Relaxed structures from a DFT study of interstitial H in amorphous Ga-Zn oxide (Ga:Zn = 5:1)

They can include metastable forms and reference structures, such as a clean host or a free molecule. Learned potentials proposed many of the starting structures, and made any amorphous part.

A periodic cell (Ga60HO102Zn12, charge +1), relaxed in r2SCAN:
175
Lattice="12.8936 0 0 0 12.8936 0 0 0 12.8936" pbc="T T T"
O 5.976 0.063 0.063
O 11.933 2.529 0.076
O 2.102 2.837 0.115
O 9.33 1.102 0.169
O 0.517 4.976 0.235
O 3.791 11.556 0.168
Ga 7.471 1.154 0.288
Zn 7.221 7.614 0.319
O 0.183 7.533 0.449
O 3.565 5.545 0.531
O 3.362 8.655 0.543
O 1.036 12.875 0.458
Ga 5.341 5.052 0.634
Ga 12.255 9.345 0.626
Zn 10.108 12.302 0.832
Ga 2.179 4.485 0.985
O 11.531 11.054 1.052
O 7.879 9.353 1.164
O 11.082 5.799 1.296
O 10.668 8.352 1.267
Zn 2.254 1.275 1.413
O 8.554 4.012 1.358
O 6 6.66 1.35
O 0.869 10.095 1.543
Ga 4.845 12.27 1.459
O 5.575 3.763 1.815
Ga 12.848 6.288 1.841
Ga 0.165 11.854 1.807
Ga 12.121 2.199 1.868
Ga 2.472 9.302 1.982
O 7.246 1.423 2.112
O 11.564 0.458 2.241
O 3.827 0.662 2.329
Ga 9.982 4.692 2.256
O 8.823 11.918 2.258
Ga 7.2 3.268 2.378
O 1.433 5.226 2.544
O 0.945 2.216 2.608
Ga 8.49 10.166 2.725
O 11.208 3.448 2.871
Ga 10.463 7.564 3.009
O 5.814 11.89 2.966
Ga 5.774 6.827 3.097
O 1.954 7.944 3.116
O 3.469 10.375 3.086
Ga 7.821 0.133 3.347
O 9.53 5.99 3.515
O 12.253 7.218 3.465
O 1.011 12.363 3.476
Ga 2.536 6.279 3.56
O 4.275 5.881 3.734
O 9.571 9.008 3.713
O 6.072 8.495 3.817
Ga 10.95 0.294 3.974
Ga 4.76 0.375 3.974
Zn 5.184 10.216 3.951
Ga 0.912 1.172 4.141
O 9.31 1.082 4.244
O 7.611 3.434 4.155
Zn 2.265 11.07 4.423
O 8.019 10.846 4.46
O 4.709 2.175 4.593
O 6.66 6.066 4.554
Ga 0.669 8.042 4.598
Zn 11.883 3.448 4.655
O 0.642 9.9 4.717
O 6.667 0.468 4.825
O 12.117 1.474 4.896
Zn 8.413 5.159 4.946
O 10.997 11.794 5.121
O 1.709 6.542 5.179
O 3.692 12.354 5.21
Ga 6.436 2.485 5.261
Ga 4.903 5.398 5.46
Ga 6.61 7.8 5.47
Ga 9.169 9.6 5.508
O 1.84 1.856 5.611
Ga 9.344 2.197 5.729
Ga 12.149 10.5 5.711
O 10.194 3.844 5.754
Ga 3.542 2.695 5.927
O 5.883 10.296 5.878
O 3.156 4.487 5.975
Ga 7.171 11.694 5.976
O 12.773 4.377 6.085
O 8.224 8.087 6.212
O 10.902 9.194 6.175
O 5.639 3.946 6.343
Ga 1.494 5.231 6.423
O 5.123 7.034 6.373
O 3.112 9.653 6.449
O 7.733 2.524 6.579
O 0.432 8.08 6.665
O 8.06 5.419 6.914
O 8.68 10.857 6.881
Ga 11.211 4.776 7.037
Ga 3.742 12.732 7.01
Zn 11.13 12.775 6.993
O 9.719 1.104 7.208
O 10.701 6.547 7.182
Ga 4.717 9.96 7.25
Ga 1.136 1.453 7.302
O 4.093 1.629 7.351
Ga 2 8.646 7.447
O 12.392 11.317 7.365
O 6.859 12.88 7.419
Ga 11.678 8.111 7.486
O 1.981 12.706 7.624
Ga 6.893 4.266 7.739
Ga 8.896 6.85 7.737
O 12.378 1.155 8.013
Ga 8.067 1.316 8.064
O 4.615 11.586 8.135
O 1.119 5.406 8.213
Ga 4.812 7.055 8.201
O 2.97 7.263 8.259
O 1.794 2.79 8.393
O 5.459 8.751 8.497
Ga 8.625 10.141 8.539
Ga 0.913 11.489 8.503
O 11.47 4.263 8.816
O 5.763 5.556 8.791
O 8.95 8.378 8.83
O 1.543 9.806 8.863
O 7.264 2.897 8.966
Ga 6.232 12.197 9.031
Zn 3.565 2.359 9.073
Ga 0.425 3.867 9.176
O 11.976 8.577 9.208
O 7.107 10.628 9.449
O 8.975 5.884 9.475
Ga 2.1 6.201 9.586
O 10.028 10.898 9.599
O 8.051 0.407 9.724
Ga 12.326 0.911 9.841
O 5.451 0.6 10.11
Ga 10.415 5.028 10.201
O 0.496 12.314 10.165
O 4.746 3.142 10.283
Ga 5.841 9.377 10.284
Ga 6.381 2.187 10.43
Ga 5.105 4.933 10.435
Ga 10.921 9.441 10.399
O 0.087 2.475 10.493
Ga 0.907 9.221 10.531
O 3.557 5.824 10.599
Zn 8.502 7.39 10.609
Ga 9.367 12.373 10.568
O 10.732 0.765 10.733
O 0.904 4.848 10.703
O 1.367 7.451 10.797
O 4.931 10.902 10.876
O 4.444 8.426 11.099
O 2.971 0.53 11.257
O 9.76 3.74 11.342
O 11.305 6.271 11.348
O 2.048 10.418 11.438
O 7.188 8.709 11.462
O 9.801 8.668 11.639
O 12.341 9.664 11.595
Ga 4.735 12.568 11.595
H 2.85 1.372 11.739
Ga 0.215 6.346 11.818
Ga 1.583 12.153 11.766
O 6.191 5.176 11.885
Ga 10.364 2.155 11.993
O 7.171 2.542 12.018
Ga 0.52 3.348 12.069
Ga 3.734 9.891 12.075
O 8.921 11.539 12.139
Zn 3.546 7.106 12.194
Zn 8.098 4.421 12.309
Ga 8.47 9.818 12.361
O 8.633 6.421 12.508
Ga 10.355 7.017 12.851

A periodic cell (Ga60HO102Zn12, charge +1), relaxed in HSE06:
175
Lattice="12.8936 0 0 0 12.8936 0 0 0 12.8936" pbc="T T T"
O 5.989 0.077 0.059
O 11.937 2.524 0.077
O 2.099 2.847 0.114
O 9.33 1.102 0.151
O 0.518 4.978 0.22
O 3.825 11.556 0.172
Ga 7.478 1.171 0.276
Zn 7.228 7.628 0.335
O 0.179 7.533 0.44
O 3.572 5.539 0.521
O 3.35 8.663 0.548
O 1.052 12.866 0.459
Ga 5.346 5.059 0.631
Ga 12.252 9.349 0.623
Zn 10.1 12.301 0.838
Ga 2.178 4.499 0.968
O 11.54 11.062 1.042
O 7.9 9.366 1.169
O 11.087 5.805 1.297
O 10.68 8.346 1.264
Zn 2.255 1.283 1.415
O 8.559 4.02 1.362
O 5.999 6.664 1.355
O 0.861 10.089 1.548
Ga 4.864 12.295 1.453
O 5.588 3.775 1.811
Ga 12.847 6.303 1.837
Ga 0.169 11.853 1.798
Ga 12.12 2.2 1.869
Ga 2.461 9.296 1.988
O 7.262 1.435 2.099
O 11.562 0.464 2.243
O 3.838 0.671 2.325
Ga 9.99 4.697 2.252
O 8.836 11.925 2.291
Ga 7.205 3.277 2.376
O 1.432 5.24 2.521
O 0.942 2.213 2.609
Ga 8.499 10.171 2.737
O 11.212 3.454 2.863
Ga 10.467 7.563 3.007
O 5.797 11.886 2.965
Ga 5.752 6.821 3.097
O 1.942 7.939 3.122
O 3.451 10.352 3.105
Ga 7.84 0.169 3.346
O 9.535 5.989 3.509
O 12.253 7.222 3.462
O 0.999 12.368 3.468
Ga 2.521 6.276 3.564
O 4.257 5.884 3.741
O 9.577 9.002 3.71
O 6.045 8.476 3.833
Ga 10.954 0.302 3.972
Ga 4.76 0.362 3.971
Zn 5.175 10.209 3.953
Ga 0.905 1.172 4.137
O 9.32 1.096 4.25
O 7.603 3.43 4.151
Zn 2.247 11.075 4.413
O 6.643 6.053 4.545
O 8.011 10.806 4.468
O 4.715 2.157 4.599
Ga 0.664 8.043 4.601
Zn 11.874 3.452 4.655
O 0.628 9.897 4.732
O 6.679 0.459 4.812
O 12.117 1.484 4.884
Zn 8.403 5.16 4.941
O 11.014 11.816 5.128
O 1.692 6.532 5.177
O 3.683 12.362 5.207
Ga 6.436 2.481 5.258
Ga 4.892 5.387 5.458
Ga 6.601 7.771 5.466
Ga 9.153 9.571 5.51
O 1.831 1.844 5.611
Ga 9.344 2.203 5.739
Ga 12.135 10.501 5.72
O 10.197 3.841 5.762
Ga 3.532 2.681 5.91
O 5.864 10.312 5.883
O 3.148 4.471 5.96
Ga 7.172 11.678 5.971
O 12.768 4.388 6.083
O 8.213 8.064 6.2
O 10.894 9.193 6.174
O 5.636 3.941 6.338
Ga 1.494 5.222 6.42
O 5.122 7.014 6.379
O 3.108 9.653 6.488
O 7.727 2.515 6.572
O 0.431 8.078 6.669
O 8.051 5.413 6.918
O 8.666 10.828 6.881
Ga 11.213 4.779 7.037
Ga 3.732 12.725 7.005
Zn 11.137 12.787 6.987
O 9.723 1.117 7.211
O 10.691 6.544 7.179
Ga 1.145 1.445 7.308
O 4.07 1.625 7.341
Ga 4.718 9.964 7.263
O 12.389 11.314 7.371
O 6.875 12.873 7.411
Ga 11.672 8.105 7.476
Ga 1.99 8.648 7.467
O 1.978 12.697 7.626
Ga 6.88 4.264 7.734
Ga 8.891 6.836 7.744
O 12.39 1.142 8.019
Ga 8.07 1.312 8.058
O 4.622 11.598 8.129
O 1.147 5.392 8.211
Ga 4.805 7.057 8.202
O 2.967 7.27 8.271
O 1.783 2.78 8.403
O 5.446 8.75 8.508
Ga 8.614 10.131 8.542
Ga 0.903 11.491 8.508
O 11.481 4.276 8.813
O 5.754 5.556 8.789
O 8.894 8.364 8.825
O 1.51 9.805 8.878
O 7.26 2.891 8.952
Ga 6.237 12.203 9.021
Zn 3.565 2.37 9.059
Ga 0.429 3.874 9.177
O 11.939 8.556 9.197
O 7.098 10.632 9.442
O 8.986 5.882 9.479
Ga 2.101 6.201 9.591
O 10.015 10.884 9.604
O 8.066 0.401 9.712
Ga 12.332 0.919 9.845
O 5.471 0.599 10.115
Ga 10.42 5.024 10.199
O 0.512 12.331 10.169
O 4.752 3.15 10.264
Ga 5.846 9.385 10.291
Ga 6.38 2.194 10.419
Ga 5.104 4.937 10.435
Ga 10.929 9.439 10.396
O 0.077 2.488 10.495
O 3.565 5.837 10.595
Zn 8.509 7.395 10.613
Ga 0.929 9.227 10.557
Ga 9.372 12.369 10.565
O 10.74 0.76 10.731
O 0.91 4.854 10.697
O 1.358 7.451 10.793
O 4.93 10.905 10.874
O 4.465 8.439 11.128
O 2.992 0.53 11.275
O 9.773 3.735 11.339
O 11.303 6.262 11.353
O 2.062 10.427 11.449
O 7.195 8.725 11.47
O 9.81 8.672 11.637
O 12.347 9.663 11.588
Ga 4.754 12.565 11.594
H 2.87 1.372 11.748
Ga 0.209 6.346 11.812
Ga 1.598 12.162 11.763
O 6.188 5.169 11.884
Ga 10.375 2.15 11.986
O 7.173 2.546 12.002
Ga 0.519 3.348 12.071
Ga 3.747 9.899 12.09
O 8.935 11.535 12.136
Zn 3.556 7.114 12.201
Zn 8.108 4.424 12.308
Ga 8.482 9.818 12.361
O 8.636 6.433 12.512
Ga 10.36 7.017 12.849

A periodic cell (Ga60HO102Zn12, charge -1), relaxed in r2SCAN:
175
Lattice="12.8936 0 0 0 12.8936 0 0 0 12.8936" pbc="T T T"
O 5.991 0.118 0.054
O 11.961 2.587 0.103
O 2.071 2.93 0.093
O 9.357 1.158 0.235
O 0.511 5.059 0.194
O 3.813 11.578 0.206
Ga 7.497 1.184 0.283
Zn 7.2 7.64 0.302
O 1.135 0.015 0.439
O 0.192 7.592 0.421
Ga 5.334 5.069 0.62
O 3.565 5.603 0.571
O 3.449 8.655 0.573
Ga 12.278 9.399 0.593
Zn 10.143 12.348 0.839
Ga 2.155 4.54 0.963
O 11.588 11.122 0.991
O 7.847 9.386 1.139
O 10.681 8.418 1.245
Zn 2.326 1.357 1.305
O 11.073 5.888 1.334
O 8.559 4.053 1.358
O 6.052 6.638 1.368
O 0.892 10.132 1.532
Ga 4.874 12.35 1.451
O 5.575 3.747 1.767
Ga 12.878 6.359 1.824
Ga 0.236 11.917 1.769
Ga 12.207 2.233 1.879
Ga 2.485 9.319 1.963
O 7.272 1.453 2.115
O 11.626 0.491 2.23
O 3.853 0.733 2.334
Ga 10.005 4.703 2.255
O 8.843 11.936 2.263
Ga 7.2 3.302 2.368
O 1.418 5.242 2.54
O 1.032 2.244 2.603
Ga 8.472 10.182 2.7
O 11.247 3.477 2.848
Ga 10.477 7.551 2.976
O 1.914 7.913 3.01
O 5.775 11.896 2.977
Ga 5.791 6.816 3.108
O 3.448 10.336 3.132
Ga 7.94 0.226 3.35
O 9.542 5.978 3.534
Ga 2.578 6.296 3.501
O 12.267 7.249 3.455
O 1.026 12.407 3.497
O 9.507 8.959 3.646
O 4.3 5.841 3.705
O 6.027 8.485 3.839
Ga 4.762 0.379 3.988
Ga 11.088 0.354 3.992
Zn 5.175 10.232 3.961
O 7.59 3.456 4.144
O 9.421 1.126 4.242
Ga 1.044 1.236 4.169
Zn 2.263 11.105 4.435
O 8.019 10.793 4.453
Zn 11.941 3.524 4.635
O 6.659 6.064 4.576
Ga 0.71 8.028 4.588
O 4.746 2.124 4.715
O 0.675 9.883 4.679
O 6.768 0.447 4.808
O 12.217 1.571 4.862
Zn 8.42 5.15 4.963
O 11.052 11.824 5.096
O 1.886 6.64 5.17
O 3.723 12.325 5.219
Ga 6.487 2.467 5.283
Ga 4.887 5.362 5.464
Ga 6.566 7.793 5.494
Ga 9.146 9.545 5.455
Ga 12.148 10.464 5.624
O 1.912 1.882 5.679
Ga 9.457 2.176 5.779
O 10.245 3.839 5.766
O 12.724 4.794 5.828
O 5.9 10.298 5.896
Ga 7.202 11.694 5.945
O 3.185 4.464 5.971
O 10.902 9.112 5.978
Ga 3.611 2.663 6.127
O 8.186 8.093 6.213
Ga 1.535 5.287 6.348
O 5.66 3.924 6.369
O 5.093 7 6.386
O 3.096 9.633 6.467
O 7.811 2.495 6.557
O 0.433 8.041 6.648
O 8.031 5.422 6.925
O 8.77 10.866 6.851
Ga 11.265 4.852 6.994
Ga 3.638 12.748 7.026
O 10.638 6.586 7.123
Zn 10.965 12.488 7.119
O 9.787 1.066 7.244
Ga 4.694 9.983 7.245
Ga 0.974 1.549 7.374
H 12.826 2.872 7.362
Ga 11.643 8.143 7.396
O 12.241 10.998 7.386
O 6.916 12.864 7.4
O 4.122 1.562 7.514
Ga 1.943 8.702 7.499
O 1.849 12.674 7.454
Ga 8.876 6.845 7.749
Ga 6.858 4.303 7.784
Ga 8.104 1.321 8.058
O 1.236 5.238 8.149
O 4.581 11.599 8.138
O 12.428 0.548 8.207
Ga 4.746 7.06 8.212
O 2.908 7.283 8.293
O 5.427 8.751 8.482
Ga 8.62 10.147 8.512
Ga 0.718 11.619 8.468
O 1.86 2.499 8.737
O 11.47 4.384 8.781
O 5.716 5.568 8.812
O 8.845 8.378 8.823
O 1.448 9.894 8.865
O 7.312 2.918 8.951
Ga 6.209 12.204 8.976
Ga 0.422 3.73 9.066
O 11.853 8.465 9.144
O 7.092 10.638 9.389
O 8.957 5.892 9.489
Zn 3.461 1.815 9.579
Ga 2.054 6.125 9.572
O 10.019 10.894 9.595
O 8.11 0.431 9.709
Ga 12.348 0.819 10.013
O 5.538 0.603 10.094
Ga 10.43 5.053 10.185
O 4.779 3.099 10.292
Ga 5.846 9.377 10.256
O 0.527 12.24 10.299
Ga 6.415 2.218 10.415
Ga 5.043 4.879 10.438
Ga 10.945 9.419 10.357
O 12.734 2.523 10.502
O 0.831 4.841 10.626
O 3.513 5.804 10.619
Zn 8.494 7.404 10.607
Ga 1.006 9.287 10.564
Ga 9.37 12.368 10.58
O 1.351 7.461 10.745
O 10.735 0.707 10.869
O 5.043 10.893 10.97
O 3.097 0.468 11.091
O 4.451 8.426 11.08
O 9.785 3.769 11.349
O 11.28 6.31 11.356
O 7.185 8.723 11.45
O 12.361 9.633 11.545
O 2.124 10.396 11.521
O 9.794 8.707 11.62
Ga 4.732 12.605 11.574
Ga 1.784 12.215 11.739
Ga 0.194 6.395 11.776
O 6.167 5.199 11.869
Ga 10.399 2.188 12.021
O 7.232 2.567 12
Ga 0.514 3.399 12.008
Ga 3.819 9.904 12.12
Zn 3.54 7.12 12.168
O 8.888 11.574 12.158
Zn 8.105 4.449 12.296
Ga 8.459 9.845 12.341
O 8.63 6.454 12.512
Ga 10.349 7.075 12.844

A periodic cell (Ga60HO102Zn12, charge -1), relaxed in HSE06:
175
Lattice="12.8936 0 0 0 12.8936 0 0 0 12.8936" pbc="T T T"
O 6.001 0.124 0.053
O 11.963 2.586 0.104
O 2.064 2.942 0.094
O 9.357 1.154 0.213
O 0.512 5.065 0.182
O 3.836 11.577 0.206
Ga 7.503 1.193 0.273
Zn 7.213 7.649 0.319
O 1.148 0.006 0.436
O 0.188 7.593 0.415
Ga 5.342 5.073 0.619
O 3.575 5.594 0.559
O 3.434 8.663 0.574
Ga 12.276 9.403 0.592
Zn 10.137 12.345 0.843
Ga 2.154 4.555 0.948
O 11.595 11.127 0.989
O 7.871 9.395 1.145
O 10.693 8.411 1.243
Zn 2.321 1.365 1.303
O 11.077 5.891 1.333
O 8.566 4.059 1.363
O 6.043 6.649 1.368
Ga 4.881 12.367 1.446
O 0.886 10.129 1.533
O 5.593 3.767 1.775
Ga 12.875 6.371 1.818
Ga 0.24 11.917 1.76
Ga 12.204 2.235 1.88
Ga 2.475 9.313 1.968
O 7.292 1.461 2.104
O 11.625 0.497 2.232
O 3.857 0.744 2.325
Ga 10.012 4.709 2.252
O 8.854 11.941 2.289
Ga 7.21 3.306 2.368
O 1.418 5.258 2.519
O 1.026 2.244 2.604
Ga 8.486 10.186 2.71
O 11.25 3.485 2.842
Ga 10.481 7.552 2.975
O 1.909 7.915 3.024
O 5.747 11.896 2.98
Ga 5.766 6.809 3.105
O 3.432 10.317 3.144
Ga 7.962 0.255 3.351
O 9.545 5.98 3.526
Ga 2.559 6.294 3.512
O 12.268 7.252 3.452
O 1.017 12.415 3.485
O 9.524 8.961 3.646
O 4.279 5.846 3.711
O 6 8.465 3.854
Ga 4.747 0.367 3.981
Ga 11.096 0.361 3.991
Zn 5.164 10.224 3.965
O 7.592 3.445 4.143
O 9.435 1.139 4.245
Ga 1.04 1.239 4.165
Zn 2.244 11.109 4.42
O 8.007 10.759 4.453
Zn 11.93 3.526 4.636
O 6.642 6.045 4.56
Ga 0.703 8.033 4.592
O 4.754 2.103 4.716
O 0.656 9.883 4.693
O 6.789 0.437 4.799
O 12.22 1.577 4.853
Zn 8.411 5.15 4.958
O 11.071 11.845 5.107
O 1.861 6.629 5.173
O 3.704 12.334 5.216
Ga 6.489 2.455 5.277
Ga 4.875 5.351 5.459
Ga 6.561 7.756 5.486
Ga 9.128 9.523 5.459
Ga 12.134 10.465 5.641
O 1.912 1.869 5.678
Ga 9.45 2.183 5.782
O 10.246 3.836 5.776
O 12.721 4.788 5.838
O 5.878 10.319 5.896
Ga 7.199 11.683 5.939
O 3.177 4.45 5.956
O 10.889 9.123 5.999
Ga 3.611 2.653 6.112
O 8.177 8.066 6.195
O 5.653 3.915 6.357
Ga 1.531 5.272 6.351
O 5.096 6.978 6.39
O 3.096 9.622 6.497
O 7.804 2.487 6.553
O 0.427 8.048 6.653
O 8.737 10.834 6.848
O 8.018 5.416 6.928
Ga 11.265 4.848 6.999
Ga 3.635 12.747 7.021
O 10.63 6.579 7.124
Zn 11.006 12.535 7.104
O 9.784 1.077 7.24
Ga 4.695 9.983 7.253
Ga 0.995 1.552 7.386
H 12.844 2.887 7.363
Ga 11.636 8.132 7.393
O 12.253 11.021 7.39
O 6.925 12.858 7.396
O 4.106 1.562 7.504
Ga 1.937 8.696 7.514
O 1.854 12.675 7.472
Ga 6.842 4.296 7.776
Ga 8.871 6.829 7.756
Ga 8.105 1.315 8.055
O 4.583 11.605 8.129
O 12.439 0.574 8.208
O 1.256 5.228 8.152
Ga 4.742 7.058 8.21
O 2.907 7.282 8.301
O 5.414 8.748 8.492
Ga 8.607 10.137 8.514
Ga 0.729 11.617 8.475
O 1.857 2.494 8.758
O 11.479 4.39 8.783
O 5.705 5.56 8.808
O 8.794 8.364 8.814
O 7.305 2.913 8.937
O 1.429 9.885 8.875
Ga 6.207 12.205 8.964
Ga 0.428 3.733 9.07
O 11.815 8.459 9.136
O 7.082 10.641 9.384
O 8.969 5.892 9.493
Zn 3.464 1.822 9.589
Ga 2.056 6.123 9.578
O 10.001 10.88 9.6
O 8.126 0.433 9.704
Ga 12.357 0.829 10.01
O 5.557 0.598 10.097
Ga 10.435 5.048 10.184
O 4.789 3.101 10.29
Ga 5.85 9.383 10.263
O 0.541 12.257 10.293
Ga 6.42 2.218 10.406
Ga 5.042 4.878 10.438
Ga 10.948 9.425 10.359
O 12.733 2.531 10.508
O 0.835 4.845 10.624
O 3.519 5.811 10.616
Zn 8.501 7.409 10.61
Ga 1.017 9.289 10.58
Ga 9.375 12.368 10.578
O 1.34 7.461 10.739
O 10.746 0.703 10.863
O 5.038 10.894 10.966
O 3.115 0.468 11.1
O 4.468 8.436 11.104
O 9.795 3.763 11.346
O 11.279 6.303 11.36
O 7.191 8.736 11.458
O 12.364 9.637 11.541
O 2.133 10.405 11.52
O 9.802 8.709 11.619
Ga 4.746 12.6 11.573
Ga 1.796 12.222 11.733
Ga 0.19 6.397 11.77
O 6.165 5.189 11.868
Ga 10.41 2.183 12.013
O 7.233 2.566 11.989
Ga 0.512 3.405 12.01
Ga 3.823 9.91 12.127
Zn 3.555 7.124 12.174
O 8.904 11.567 12.153
Zn 8.115 4.447 12.295
Ga 8.468 9.844 12.341
O 8.634 6.463 12.516
Ga 10.354 7.075 12.842

A periodic cell (Ga60HO102Zn12, charge +1), relaxed in r2SCAN:
175
Lattice="12.8936 0 0 0 12.8936 0 0 0 12.8936" pbc="T T T"
O 5.977 0.118 0.009
O 11.943 2.528 0.075
O 2.149 2.887 0.059
O 9.344 1.107 0.17
O 3.767 11.645 0.195
Ga 7.485 1.17 0.258
O 0.517 4.948 0.262
Zn 7.209 7.619 0.32
O 1.054 0.007 0.393
O 3.566 5.542 0.524
O 0.22 7.53 0.48
Ga 5.355 5.056 0.617
O 3.37 8.688 0.561
Ga 12.253 9.356 0.622
Zn 10.095 12.295 0.805
Ga 2.159 4.57 1.043
O 11.537 11.077 0.991
O 7.872 9.359 1.149
O 11.084 5.827 1.317
O 10.684 8.361 1.267
O 8.556 4.015 1.353
O 6.002 6.651 1.356
Ga 4.922 12.325 1.428
Zn 2.265 1.037 1.514
O 0.849 10.108 1.561
Ga 0.166 11.883 1.74
O 5.57 3.744 1.779
Ga 12.159 2.21 1.867
Ga 12.829 6.343 1.897
Ga 2.459 9.322 1.994
O 7.262 1.422 2.09
O 11.608 0.465 2.224
O 3.928 0.713 2.346
Ga 9.984 4.691 2.251
O 8.848 11.916 2.263
Ga 7.196 3.266 2.363
O 1.023 2.258 2.531
O 1.409 5.263 2.589
Ga 8.468 10.17 2.715
O 11.239 3.466 2.852
O 5.834 11.864 2.947
Ga 10.446 7.561 3.012
Ga 5.768 6.815 3.103
O 1.924 7.958 3.122
O 3.451 10.372 3.111
Ga 7.863 0.157 3.335
O 1.124 12.465 3.373
O 9.524 5.98 3.518
O 12.235 7.25 3.504
Ga 2.536 6.316 3.602
O 4.263 5.869 3.733
O 9.538 8.995 3.693
O 6.053 8.489 3.805
Zn 5.175 10.215 3.937
Ga 11 0.331 3.963
Ga 4.794 0.359 4.004
Ga 0.99 1.253 4.129
O 7.587 3.442 4.143
O 9.35 1.111 4.224
Zn 2.259 11.118 4.419
O 8.019 10.83 4.46
Zn 11.887 3.486 4.646
O 6.637 6.068 4.573
Ga 0.667 8.083 4.625
O 4.698 2.127 4.711
O 0.642 9.953 4.712
O 6.699 0.461 4.796
O 12.18 1.526 4.832
Zn 8.391 5.168 4.95
O 11.041 11.845 5.124
O 1.72 6.576 5.216
O 3.734 12.316 5.229
Ga 6.442 2.478 5.258
Ga 4.894 5.392 5.471
Ga 6.571 7.835 5.48
Ga 9.148 9.569 5.495
O 1.887 1.876 5.643
Ga 9.354 2.197 5.734
O 10.199 3.842 5.748
Ga 12.138 10.509 5.719
O 5.899 10.233 5.886
O 3.162 4.491 6.007
Ga 7.175 11.662 5.97
Ga 3.609 2.703 6.114
O 12.776 4.41 6.076
O 10.894 9.182 6.12
O 8.21 8.064 6.195
O 5.614 3.925 6.36
Ga 1.507 5.234 6.433
O 5.102 7.031 6.383
O 3.106 9.64 6.477
O 7.736 2.522 6.571
O 0.414 8.121 6.654
O 8.03 5.4 6.922
O 8.689 10.835 6.878
Ga 11.211 4.78 7.032
Ga 3.744 12.708 7.033
Zn 11.107 12.753 7.013
O 10.67 6.54 7.139
O 9.711 1.099 7.205
Ga 1.161 1.437 7.316
Ga 4.716 9.942 7.265
O 12.33 11.267 7.405
O 6.845 12.866 7.382
O 4.042 1.574 7.521
Ga 11.644 8.105 7.452
Ga 1.985 8.646 7.471
O 1.949 12.641 7.566
Ga 8.876 6.828 7.733
Ga 6.859 4.26 7.756
O 12.373 1.139 7.981
Ga 8.047 1.308 8.048
O 1.133 5.381 8.227
Ga 4.795 7.041 8.212
O 4.627 11.56 8.159
O 2.952 7.26 8.274
O 1.798 2.712 8.483
O 5.451 8.729 8.513
Ga 8.619 10.115 8.535
Ga 0.88 11.47 8.498
O 11.481 4.272 8.805
O 5.716 5.524 8.803
O 8.894 8.347 8.823
O 1.508 9.79 8.891
O 7.232 2.884 8.963
Ga 6.267 12.194 9.024
Ga 0.438 3.837 9.157
O 11.918 8.491 9.181
O 7.102 10.605 9.438
Zn 3.423 1.85 9.468
O 8.984 5.868 9.479
Ga 2.088 6.204 9.595
O 10.03 10.853 9.6
O 8.066 0.346 9.668
Ga 12.304 0.905 9.809
O 5.486 0.613 10.069
O 0.478 12.321 10.138
Ga 10.436 5.032 10.197
Ga 5.822 9.382 10.294
Ga 6.328 2.228 10.438
O 4.66 3.098 10.388
Ga 5.041 4.883 10.436
Ga 10.934 9.391 10.385
O 0.017 2.478 10.491
Ga 9.373 12.34 10.544
O 3.524 5.821 10.632
Zn 8.482 7.375 10.604
Ga 0.98 9.251 10.601
O 10.718 0.751 10.716
O 0.854 4.843 10.715
O 1.371 7.452 10.821
O 5.001 10.918 10.97
O 3.026 0.567 11.058
O 4.395 8.466 11.096
O 9.797 3.747 11.35
O 11.308 6.27 11.375
O 7.171 8.691 11.46
O 2.067 10.479 11.468
O 9.789 8.66 11.636
O 12.348 9.601 11.588
Ga 4.669 12.632 11.55
Ga 1.696 12.289 11.656
Ga 0.211 6.367 11.845
O 6.172 5.178 11.86
Ga 10.371 2.142 11.974
O 7.215 2.561 11.985
Ga 0.425 3.41 12.022
Ga 3.751 9.953 12.114
O 8.9 11.541 12.127
Zn 3.538 7.141 12.194
H 2.886 2.76 12.326
Zn 8.105 4.424 12.291
Ga 8.452 9.817 12.338
O 8.623 6.417 12.515
Ga 10.338 7.032 12.851
